Relaxed structures: In0.25Ga0.75As0.125Sb0.875/AlAs0.125Sb0.875 on GaSb(001)

Each layer is strained to the substrate's lattice, and an alloy is one quasirandom cell.

A superlattice of the two layers (Al24As7Ga18In6Sb41), relaxed in r2SCAN:
96
Lattice="8.6394 0 0 0 8.6394 0 0 0 36.9013" pbc="T T T"
Ga 4.287 4.187 0.71
Ga 4.32 0.118 0.819
In 0.042 4.319 0.768
In 8.62 8.635 0.855
Sb 6.384 4.285 2.335
Sb 2.268 4.273 2.409
Sb 2.236 0.042 2.46
Sb 6.387 0.03 2.494
Ga 6.401 6.414 3.91
Ga 2.236 6.459 3.89
Ga 2.109 2.181 4.021
Ga 6.542 2.225 3.989
Sb 0.013 6.362 5.342
As 8.637 2.268 5.38
Sb 4.335 2.176 5.488
Sb 4.302 6.443 5.525
In 8.612 0.082 6.879
Ga 4.34 0.011 6.973
Ga 0.064 4.219 6.951
Ga 4.234 4.281 7.058
As 2.149 4.21 8.407
Sb 2.24 0.089 8.505
Sb 6.468 4.303 8.503
Sb 6.393 0.001 8.593
Ga 2.217 2.28 9.979
In 2.205 6.347 9.984
Ga 6.427 2.183 10.081
Ga 6.414 6.446 10.078
Sb 0.026 2.197 11.452
Sb 8.56 6.451 11.545
Sb 4.304 2.215 11.673
Sb 4.378 6.442 11.78
In 0.021 0.03 13.177
Ga 4.317 0.05 13.243
Ga 4.354 4.285 13.34
In 8.602 4.296 13.259
Sb 6.432 0.046 14.848
Sb 2.226 0.021 14.859
Sb 2.214 4.309 14.885
Sb 6.425 4.293 14.982
Ga 2.102 2.159 16.428
Ga 2.179 6.491 16.364
Ga 6.468 6.538 16.396
Ga 6.554 2.118 16.498
As 0.038 2.128 17.879
Sb 4.299 2.133 17.931
Sb 0.024 6.51 17.908
Sb 4.303 6.522 17.925
Al 0.014 4.188 19.295
Al 0.113 0.131 19.405
Al 4.32 4.325 19.396
Al 4.203 0.013 19.51
Sb 6.493 0.048 20.886
As 2.144 0.054 20.916
Sb 2.147 4.294 20.898
Sb 6.502 4.276 20.888
Al 2.137 6.594 22.29
Al 2.252 2.075 22.415
Al 6.51 6.487 22.363
Al 6.373 2.156 22.498
Sb 0.013 2.149 23.902
As 4.296 2.144 23.897
Sb 0.023 6.499 23.903
Sb 4.306 6.494 23.851
Al 4.32 0.094 25.343
Al 4.306 4.224 25.323
Al 0.014 4.319 25.428
Al 0 0.008 25.453
Sb 2.184 0.013 26.945
Sb 6.456 0.015 26.947
Sb 2.184 4.309 26.941
Sb 6.458 4.309 26.945
Al 6.489 2.148 28.524
Al 2.157 2.162 28.498
Al 2.171 6.479 28.482
Al 6.472 6.495 28.506
Sb 4.307 2.142 30.041
Sb 4.305 6.501 30.046
Sb 0.021 2.146 30.08
Sb 0.019 6.497 30.079
Al 4.316 4.319 31.541
Al 4.221 0.005 31.622
Al 0.009 4.31 31.626
Al 0.113 0.015 31.69
As 2.212 0.025 33.103
Sb 6.442 0.016 33.1
Sb 2.21 4.307 33.138
Sb 6.434 4.297 33.128
Al 2.227 6.606 34.527
Al 2.295 2.047 34.61
Al 6.423 6.49 34.624
Al 6.333 2.14 34.699
Sb 0.016 2.122 35.993
Sb 0.03 6.514 35.99
As 4.294 2.113 36.164
Sb 4.296 6.511 36.225
